Relaxed structures from a DFT study of an adlayer of SiH3 on Si/Ti-terminated Ti5Si3(0001)

They can include metastable forms and reference structures, such as a clean host or a free molecule. Learned potentials proposed many of the starting structures, and made any amorphous part.

A slab (H30Si46Ti54, net moment 1.1 μB), relaxed in rev-vdW-DF2 with the first 48 atoms held:
130
Lattice="12.894 0 0 -6.447 11.1665 0 0 0 25" pbc="T T F"
Si 6.447 0.807 6
Si 2.525 1.458 6
Si 10.369 1.458 6
Ti 0 1.858 6
Ti 4.838 2.793 6
Ti 8.056 2.793 6
Si 0 4.529 6
Si 3.922 5.18 6
Si 8.972 5.18 6
Ti 6.447 5.58 6
Ti -1.609 6.515 6
Ti 1.609 6.515 6
Si 6.447 8.251 6
Si -2.525 8.902 6
Si 2.525 8.902 6
Ti 0 9.303 6
Ti -4.838 10.237 6
Ti 4.838 10.237 6
Ti 4.298 0 7.276
Ti 8.596 0 7.276
Ti -2.149 3.722 7.276
Ti 2.149 3.722 7.276
Ti -4.298 7.444 7.276
Ti 4.298 7.444 7.276
Ti 1.609 0.929 8.552
Ti 11.285 0.929 8.552
Ti 6.447 1.864 8.552
Si 3.922 2.264 8.552
Si 8.972 2.264 8.552
Si 0 2.915 8.552
Ti 4.838 4.651 8.552
Ti 8.056 4.651 8.552
Ti 0 5.586 8.552
Si -2.525 5.987 8.552
Si 2.525 5.987 8.552
Si 6.447 6.637 8.552
Ti -1.609 8.373 8.552
Ti 1.609 8.373 8.552
Ti 6.447 9.308 8.552
Si -3.922 9.709 8.552
Si 3.922 9.709 8.552
Si 0 10.36 8.552
Ti 4.298 0 9.829
Ti 8.596 0 9.829
Ti -2.149 3.722 9.829
Ti 2.149 3.722 9.829
Ti -4.298 7.444 9.829
Ti 4.298 7.444 9.829
Si 2.541 1.455 11.022
Ti -0.026 1.782 10.992
Ti 7.992 2.814 10.966
Si 8.988 5.209 11.037
Ti 6.424 5.553 10.979
Ti 1.537 6.508 10.961
Si 2.495 8.907 10.994
Ti -0.052 9.277 11.006
Ti -4.877 10.236 11.005
Ti 4.878 10.277 11.001
Si 6.418 8.212 11.108
Si 10.297 1.464 11.239
Si -0.003 4.453 11.207
Si 3.866 5.225 11.239
Ti -1.551 6.538 11.211
Si -2.599 8.906 11.193
Si 6.467 0.739 11.288
Ti 4.896 2.82 11.297
Ti 4.233 0.026 12.503
Ti 2.18 3.643 12.494
Ti 10.711 3.757 12.475
Ti 4.174 7.721 12.51
Ti 8.485 7.408 12.586
Ti 2.25 10.962 12.578
Si 8.93 2.261 13.279
Ti 7.807 4.568 13.306
Si 2.508 6.042 13.298
Ti 1.373 8.254 13.32
Ti 1.482 0.801 13.386
Si -0.013 2.828 13.357
Si 6.233 6.601 13.382
Ti 6.333 9.542 13.382
Si -3.934 9.683 13.491
Si -0.055 10.329 13.483
Si -2.627 5.93 13.616
Ti -1.604 8.303 13.639
Si 3.874 2.219 13.773
Ti 6.499 1.782 13.901
Ti 4.672 4.689 13.882
Ti 0.041 5.433 13.859
Ti 11.139 1.111 14.187
Si 3.826 9.595 14.286
Si 8.593 0.372 15.037
Si -1.924 3.75 14.952
Si 2.201 4.066 14.961
Si 7.559 7.928 15.125
H 7.889 4.809 15.221
H 1.756 8.461 15.184
H 6.35 9.033 15.157
H 1.478 1.02 15.292
H 7.65 1.697 15.377
H 1.183 5.229 15.379
Si -6.167 11.136 15.415
Si 6.633 3.877 15.474
H -0.643 4.534 15.481
H 3.494 4.85 15.479
H -2.342 8.346 15.526
H 9.871 1.129 15.642
H 11.431 2.353 15.566
H 5.968 1.042 15.683
H 5.375 4.82 15.664
Si 0.389 7.89 15.671
Si 4.452 1.28 15.829
Si -2.401 6.82 15.821
H 11.85 0.73 15.872
H 1.955 3.174 16.143
H 10.046 4.106 16.09
H 6.86 6.976 16.067
H -4.462 8.704 16.078
H -2.525 11.091 16.16
H 1.764 10.778 16.27
H -3.73 6.549 16.45
H 4.116 7.318 16.442
Si 3.914 8.799 16.541
H 0.852 6.846 16.643
H -0.158 8.958 16.573
H -5.84 10.634 16.782
H 6.864 3.62 16.934
H -1.415 6.555 16.918
H 4.302 2.185 17.013
H 5.09 9.374 17.272
H 2.712 9.035 17.4

A slab (H36Si48Ti54, net moment 1.1 μB), relaxed in rev-vdW-DF2 with the first 48 atoms held:
138
Lattice="12.894 0 0 -6.447 11.1665 0 0 0 25" pbc="T T F"
Si 6.447 0.807 6
Si 2.525 1.458 6
Si 10.369 1.458 6
Ti 0 1.858 6
Ti 4.838 2.793 6
Ti 8.056 2.793 6
Si 0 4.529 6
Si 3.922 5.18 6
Si 8.972 5.18 6
Ti 6.447 5.58 6
Ti -1.609 6.515 6
Ti 1.609 6.515 6
Si 6.447 8.251 6
Si -2.525 8.902 6
Si 2.525 8.902 6
Ti 0 9.303 6
Ti -4.838 10.237 6
Ti 4.838 10.237 6
Ti 4.298 0 7.276
Ti 8.596 0 7.276
Ti -2.149 3.722 7.276
Ti 2.149 3.722 7.276
Ti -4.298 7.444 7.276
Ti 4.298 7.444 7.276
Ti 1.609 0.929 8.552
Ti 11.285 0.929 8.552
Ti 6.447 1.864 8.552
Si 3.922 2.264 8.552
Si 8.972 2.264 8.552
Si 0 2.915 8.552
Ti 4.838 4.651 8.552
Ti 8.056 4.651 8.552
Ti 0 5.586 8.552
Si -2.525 5.987 8.552
Si 2.525 5.987 8.552
Si 6.447 6.637 8.552
Ti -1.609 8.373 8.552
Ti 1.609 8.373 8.552
Ti 6.447 9.308 8.552
Si -3.922 9.709 8.552
Si 3.922 9.709 8.552
Si 0 10.36 8.552
Ti 4.298 0 9.829
Ti 8.596 0 9.829
Ti -2.149 3.722 9.829
Ti 2.149 3.722 9.829
Ti -4.298 7.444 9.829
Ti 4.298 7.444 9.829
Si 2.53 1.46 11.026
Ti -0.035 1.823 10.969
Ti 8.007 2.78 10.969
Ti 4.938 2.852 11.04
Si 8.976 5.182 11.026
Ti 6.412 5.545 10.968
Ti 1.561 6.502 10.969
Ti -1.51 6.573 11.04
Si 2.53 8.905 11.026
Ti -0.035 9.267 10.969
Ti -4.886 10.225 10.969
Ti 4.938 10.296 11.04
Si 6.433 0.74 11.208
Si 10.304 1.48 11.208
Si -0.014 4.462 11.208
Si 3.857 5.202 11.209
Si 6.433 8.184 11.209
Si -2.59 8.924 11.209
Ti 4.187 0.236 12.62
Ti 2.3 3.507 12.618
Ti -2.259 3.959 12.619
Ti -4.147 7.229 12.619
Ti 4.187 7.681 12.62
Ti 2.3 10.951 12.618
Ti 1.336 0.771 13.346
Si 8.935 2.205 13.336
Si -0.069 2.913 13.336
Ti 7.784 4.492 13.346
Si 2.486 5.928 13.335
Si 6.377 6.634 13.335
Ti 1.336 8.216 13.347
Si -3.96 9.649 13.336
Si -0.069 10.358 13.336
Ti 11.32 0.831 13.589
Ti 6.379 1.945 13.588
Ti 4.872 4.552 13.59
Ti -0.07 5.669 13.588
Ti -1.573 8.275 13.589
Ti 6.378 9.389 13.589
Si 3.702 2.136 14.472
Si -2.746 5.861 14.472
Si 3.702 9.581 14.472
Si 8.033 0.393 15.142
Si 10.804 3.039 15.143
Si 1.584 4.116 15.142
Si 4.353 6.762 15.143
Si 8.03 7.833 15.142
Si -2.093 10.483 15.143
H 1.611 0.929 15.213
H 8.058 4.65 15.213
H 1.611 8.373 15.213
H 6.668 1.24 15.271
H 10.855 1.434 15.273
H 0.22 4.963 15.272
H 4.405 5.156 15.273
H 6.668 8.685 15.273
H -2.036 8.878 15.274
Si 0.286 0.164 15.646
Si 6.735 3.884 15.645
Si 0.283 7.614 15.646
H 1.1 3.001 16.025
H 9.597 3.178 16.027
H 7.541 6.719 16.025
H 3.144 6.896 16.026
H 1.103 10.445 16.027
H -3.302 10.617 16.025
H 8.835 1.224 16.089
H -0.97 3.318 16.09
H 2.388 4.944 16.09
H 5.471 7.045 16.091
H -4.058 8.658 16.091
H -0.975 10.766 16.092
H -0.322 1.148 16.593
H 7.282 2.867 16.595
H 6.121 4.867 16.59
H 0.825 6.592 16.592
H -0.318 8.6 16.595
H -5.613 10.312 16.593
Si 3.715 2.146 16.876
Si -2.731 5.868 16.876
Si 3.715 9.591 16.876
H 3.772 3.565 17.346
H -2.66 7.286 17.348
H 4.976 8.94 17.35
H 3.767 11.01 17.348
H 4.973 1.49 17.35
H -1.48 5.199 17.351
H 2.55 1.473 17.529
H 8.991 5.207 17.53
H 2.553 8.914 17.53

A slab (H36Si48Ti54, net moment 1.1 μB), relaxed in rev-vdW-DF2 with the first 48 atoms held:
138
Lattice="12.894 0 0 -6.447 11.1665 0 0 0 25" pbc="T T F"
Si 6.447 0.807 6
Si 2.525 1.458 6
Si 10.369 1.458 6
Ti 0 1.858 6
Ti 4.838 2.793 6
Ti 8.056 2.793 6
Si 0 4.529 6
Si 3.922 5.18 6
Si 8.972 5.18 6
Ti 6.447 5.58 6
Ti -1.609 6.515 6
Ti 1.609 6.515 6
Si 6.447 8.251 6
Si -2.525 8.902 6
Si 2.525 8.902 6
Ti 0 9.303 6
Ti -4.838 10.237 6
Ti 4.838 10.237 6
Ti 4.298 0 7.276
Ti 8.596 0 7.276
Ti -2.149 3.722 7.276
Ti 2.149 3.722 7.276
Ti -4.298 7.444 7.276
Ti 4.298 7.444 7.276
Ti 1.609 0.929 8.552
Ti 11.285 0.929 8.552
Ti 6.447 1.864 8.552
Si 3.922 2.264 8.552
Si 8.972 2.264 8.552
Si 0 2.915 8.552
Ti 4.838 4.651 8.552
Ti 8.056 4.651 8.552
Ti 0 5.586 8.552
Si -2.525 5.987 8.552
Si 2.525 5.987 8.552
Si 6.447 6.637 8.552
Ti -1.609 8.373 8.552
Ti 1.609 8.373 8.552
Ti 6.447 9.308 8.552
Si -3.922 9.709 8.552
Si 3.922 9.709 8.552
Si 0 10.36 8.552
Ti 4.298 0 9.829
Ti 8.596 0 9.829
Ti -2.149 3.722 9.829
Ti 2.149 3.722 9.829
Ti -4.298 7.444 9.829
Ti 4.298 7.444 9.829
Si 2.529 1.46 11.026
Ti -0.036 1.823 10.969
Ti 8.007 2.78 10.969
Ti 4.936 2.85 11.042
Si 8.976 5.182 11.026
Ti 6.411 5.545 10.969
Ti 1.56 6.502 10.969
Ti -1.511 6.572 11.042
Si 2.529 8.904 11.026
Ti -0.036 9.267 10.969
Ti -4.887 10.224 10.969
Ti 4.936 10.295 11.041
Si 6.432 0.739 11.208
Si 10.303 1.479 11.208
Si -0.015 4.461 11.208
Si 3.856 5.202 11.208
Si 6.432 8.183 11.208
Si -2.59 8.924 11.207
Ti 4.188 0.235 12.619
Ti 2.298 3.508 12.617
Ti -2.259 3.957 12.619
Ti -4.149 7.23 12.617
Ti 4.188 7.679 12.618
Ti 2.299 10.952 12.618
Ti 1.338 0.771 13.347
Si 8.934 2.207 13.337
Si -0.069 2.912 13.336
Ti 7.784 4.494 13.347
Si 2.487 5.928 13.337
Si 6.379 6.635 13.336
Ti 1.338 8.216 13.347
Si -3.959 9.65 13.337
Si -0.068 10.356 13.337
Ti 11.318 0.831 13.59
Ti 6.378 1.944 13.589
Ti 4.872 4.554 13.589
Ti -0.068 5.666 13.589
Ti -1.575 8.275 13.588
Ti 6.379 9.388 13.588
Si 3.701 2.139 14.47
Si -2.745 5.86 14.47
Si 3.703 9.581 14.47
Si 8.04 0.403 15.143
Si 10.815 3.04 15.143
Si 1.593 4.123 15.142
Si 4.365 6.763 15.142
Si 8.039 7.844 15.142
Si -2.079 10.483 15.143
H 1.613 0.931 15.214
H 8.059 4.653 15.214
H 1.614 8.372 15.215
H 6.669 1.242 15.274
H 10.857 1.434 15.275
H 0.226 4.967 15.274
H 4.412 5.156 15.274
H 6.67 8.688 15.274
H -2.037 8.877 15.274
Si 0.289 0.163 15.647
Si 6.733 3.89 15.646
Si 0.29 7.606 15.646
H 1.113 3.007 16.026
H 9.609 3.187 16.028
H 7.559 6.727 16.025
H 3.158 6.903 16.026
H 1.118 10.45 16.027
H -3.285 10.63 16.029
H 8.839 1.237 16.09
H -0.956 3.315 16.089
H 2.394 4.955 16.088
H 5.486 7.04 16.089
H -4.055 8.677 16.09
H -0.956 10.758 16.091
H -0.324 1.147 16.592
H 7.277 2.87 16.594
H 6.124 4.873 16.594
H 0.837 6.59 16.595
H -0.323 8.588 16.592
H -5.611 10.314 16.597
Si 3.71 2.146 16.874
Si -2.734 5.866 16.874
Si 3.712 9.584 16.875
H 3.776 3.564 17.347
H -1.478 5.205 17.348
H -2.672 7.284 17.349
H 4.971 8.931 17.35
H 4.964 1.483 17.351
H 3.765 11.002 17.351
H 2.541 1.479 17.526
H 8.992 5.196 17.527
H 2.548 8.906 17.525

A slab (H36Si48Ti54, net moment 1.1 μB), relaxed in rev-vdW-DF2 with the first 48 atoms held:
138
Lattice="12.894 0 0 -6.447 11.1665 0 0 0 25" pbc="T T F"
Si 6.447 0.807 6
Si 2.525 1.458 6
Si 10.369 1.458 6
Ti 0 1.858 6
Ti 4.838 2.793 6
Ti 8.056 2.793 6
Si 0 4.529 6
Si 3.922 5.18 6
Si 8.972 5.18 6
Ti 6.447 5.58 6
Ti -1.609 6.515 6
Ti 1.609 6.515 6
Si 6.447 8.251 6
Si -2.525 8.902 6
Si 2.525 8.902 6
Ti 0 9.303 6
Ti -4.838 10.237 6
Ti 4.838 10.237 6
Ti 4.298 0 7.276
Ti 8.596 0 7.276
Ti -2.149 3.722 7.276
Ti 2.149 3.722 7.276
Ti -4.298 7.444 7.276
Ti 4.298 7.444 7.276
Ti 1.609 0.929 8.552
Ti 11.285 0.929 8.552
Ti 6.447 1.864 8.552
Si 3.922 2.264 8.552
Si 8.972 2.264 8.552
Si 0 2.915 8.552
Ti 4.838 4.651 8.552
Ti 8.056 4.651 8.552
Ti 0 5.586 8.552
Si -2.525 5.987 8.552
Si 2.525 5.987 8.552
Si 6.447 6.637 8.552
Ti -1.609 8.373 8.552
Ti 1.609 8.373 8.552
Ti 6.447 9.308 8.552
Si -3.922 9.709 8.552
Si 3.922 9.709 8.552
Si 0 10.36 8.552
Ti 4.298 0 9.829
Ti 8.596 0 9.829
Ti -2.149 3.722 9.829
Ti 2.149 3.722 9.829
Ti -4.298 7.444 9.829
Ti 4.298 7.444 9.829
Si 2.535 1.466 11.029
Ti -0.037 1.807 10.98
Ti 8.021 2.789 10.97
Ti 4.943 2.85 11.033
Ti 6.427 5.558 10.97
Ti 1.564 6.497 10.975
Si 2.523 8.901 11.003
Ti -0.039 9.257 10.972
Ti -4.887 10.225 10.992
Ti 4.918 10.277 11.008
Si 9.007 5.204 11.076
Ti -1.538 6.558 11.137
Si 6.436 0.739 11.215
Si 10.305 1.437 11.151
Si 0.007 4.45 11.229
Si 3.867 5.201 11.202
Si 6.409 8.202 11.172
Si -2.59 8.943 11.267
Ti 10.716 3.675 12.485
Ti 8.566 7.429 12.547
Ti 2.324 3.512 12.634
Ti 4.175 7.682 12.602
Ti 2.273 10.933 12.599
Ti 4.189 0.282 12.653
Si 8.916 2.185 13.327
Ti 7.81 4.503 13.331
Si 2.49 5.939 13.346
Si 6.362 6.62 13.341
Ti 1.324 8.203 13.284
Si -0.088 10.321 13.347
Ti 1.381 0.819 13.384
Si -0.011 2.895 13.373
Si -3.964 9.738 13.395
Ti 11.347 0.819 13.539
Si -2.676 5.85 13.488
Ti 6.4 1.931 13.613
Ti 4.895 4.537 13.58
Ti 6.35 9.415 13.569
Ti -0.097 5.636 13.725
Ti -1.707 8.286 13.876
Si 3.709 9.614 14.443
Si 3.732 2.221 14.513
Si 8.116 0.399 15.126
Si 10.896 2.979 15.082
Si 4.517 6.746 15.129
H 1.772 8.503 15.09
Si 1.689 4.138 15.155
H 8.106 4.731 15.206
Si 8.074 8.11 15.166
Si -2.01 10.783 15.2
H 1.633 0.957 15.254
H 6.795 1.314 15.293
H 10.919 1.395 15.262
H 4.469 5.151 15.274
H 6.627 8.757 15.303
H 0.297 4.984 15.369
H -1.869 9.222 15.413
Si 6.847 3.877 15.647
Si 0.272 0.253 15.663
Si 0.595 7.631 15.681
H -2.331 7.676 15.699
Si -1.763 6.233 15.84
H 9.677 3.267 15.9
H 7.908 6.829 15.917
H 3.337 7.007 16.021
H 1.167 10.472 16.028
H 8.94 1.226 16.062
H 1.201 3.062 16.086
H -0.918 3.319 16.073
H 2.492 5.003 16.071
H 5.661 6.973 16.071
H -3.201 10.857 16.113
H -0.878 11.045 16.136
H -3.008 5.499 16.245
H -4.114 8.984 16.159
H -0.281 1.261 16.617
H 7.483 2.92 16.605
H 6.166 4.818 16.589
H 1.303 6.735 16.64
H -0.109 8.608 16.573
H -5.695 10.379 16.622
Si 3.764 9.592 16.846
Si 3.735 2.264 16.931
H -1.005 6.342 17.139
H 4.986 8.856 17.299
H 3.916 11 17.332
H 5.018 1.672 17.422
H 3.744 3.69 17.378
H 2.575 8.989 17.527
H 2.594 1.56 17.595

A slab (H36Si48Ti54, net moment 1.1 μB), relaxed in rev-vdW-DF2 with the first 48 atoms held:
138
Lattice="12.894 0 0 -6.447 11.1665 0 0 0 25" pbc="T T F"
Si 6.447 0.807 6
Si 2.525 1.458 6
Si 10.369 1.458 6
Ti 0 1.858 6
Ti 4.838 2.793 6
Ti 8.056 2.793 6
Si 0 4.529 6
Si 3.922 5.18 6
Si 8.972 5.18 6
Ti 6.447 5.58 6
Ti -1.609 6.515 6
Ti 1.609 6.515 6
Si 6.447 8.251 6
Si -2.525 8.902 6
Si 2.525 8.902 6
Ti 0 9.303 6
Ti -4.838 10.237 6
Ti 4.838 10.237 6
Ti 4.298 0 7.276
Ti 8.596 0 7.276
Ti -2.149 3.722 7.276
Ti 2.149 3.722 7.276
Ti -4.298 7.444 7.276
Ti 4.298 7.444 7.276
Ti 1.609 0.929 8.552
Ti 11.285 0.929 8.552
Ti 6.447 1.864 8.552
Si 3.922 2.264 8.552
Si 8.972 2.264 8.552
Si 0 2.915 8.552
Ti 4.838 4.651 8.552
Ti 8.056 4.651 8.552
Ti 0 5.586 8.552
Si -2.525 5.987 8.552
Si 2.525 5.987 8.552
Si 6.447 6.637 8.552
Ti -1.609 8.373 8.552
Ti 1.609 8.373 8.552
Ti 6.447 9.308 8.552
Si -3.922 9.709 8.552
Si 3.922 9.709 8.552
Si 0 10.36 8.552
Ti 4.298 0 9.829
Ti 8.596 0 9.829
Ti -2.149 3.722 9.829
Ti 2.149 3.722 9.829
Ti -4.298 7.444 9.829
Ti 4.298 7.444 9.829
Ti -0.008 1.799 10.958
Ti 8.021 2.775 11.046
Ti 6.439 5.521 10.958
Ti 1.574 6.497 11.046
Ti -0.008 9.243 10.958
Ti -4.873 10.219 11.047
Si 2.529 1.458 11.079
Ti 4.877 2.79 11.11
Si 8.976 5.18 11.079
Ti -1.57 6.512 11.109
Si 2.528 8.902 11.079
Ti 4.877 10.235 11.11
Si 6.448 0.737 11.187
Si 10.352 1.455 11.166
Si 0.001 4.459 11.187
Si 3.905 5.177 11.166
Si 6.448 8.181 11.187
Si -2.542 8.899 11.166
Ti 4.247 0.043 12.45
Ti 2.207 3.657 12.491
Ti 10.694 3.765 12.451
Ti -4.24 7.381 12.491
Ti 4.247 7.488 12.451
Ti 2.207 11.102 12.492
Si 0.014 2.873 13.265
Si 6.461 6.596 13.265
Si 0.014 10.317 13.266
Si 8.913 2.311 13.466
Si 2.467 6.032 13.464
Si -3.98 9.755 13.466
Ti 1.506 0.939 13.62
Si 3.923 2.258 13.645
Ti 7.953 4.662 13.62
Si -2.523 5.981 13.643
Ti 1.506 8.384 13.621
Si 3.923 9.703 13.645
Ti 6.43 1.712 13.829
Ti -0.016 5.435 13.829
Ti 6.43 9.158 13.828
Ti 11.205 1.026 13.883
Ti 4.758 4.747 13.883
Ti -1.69 8.47 13.881
Si -1.766 3.61 14.919
Si 4.682 7.332 14.92
Si -1.768 11.055 14.919
H 6.021 0.614 15.358
H 11.658 2.135 15.358
H -0.425 4.337 15.358
H 5.213 5.857 15.357
H 6.023 8.059 15.357
H -1.238 9.579 15.357
H 10.446 0.478 15.521
Si 8.988 1.223 15.514
H 6.931 2.373 15.538
H 4 4.2 15.521
Si 2.542 4.946 15.513
H 0.487 6.099 15.534
H -2.446 7.922 15.52
Si -3.905 8.666 15.514
H 6.931 9.818 15.536
H 7.993 0.168 15.771
H 1.547 3.891 15.767
H 7.995 7.609 15.77
Si 5.735 3.358 15.888
Si -0.71 7.082 15.885
Si 5.736 10.803 15.887
H 3.911 0.171 16.163
Si 1.846 1.564 16.245
H 10.357 3.894 16.162
Si 8.294 5.284 16.246
H 3.913 7.615 16.164
Si 1.848 9.006 16.246
H 3.046 2.406 16.573
H 4.863 2.402 16.639
H -3.401 6.127 16.576
H -1.581 6.122 16.634
H 3.047 9.849 16.575
H 4.864 9.845 16.637
H 9.112 2.117 16.701
H 2.665 5.839 16.702
H -3.782 9.558 16.703
H 0.719 2.388 16.827
H 7.166 6.108 16.827
H 0.722 9.83 16.828
H -0.117 0.397 17.023
H 6.327 4.121 17.024
H -0.12 7.845 17.023
H 2.035 0.411 17.194
H 8.48 4.131 17.194
H 2.035 7.853 17.195
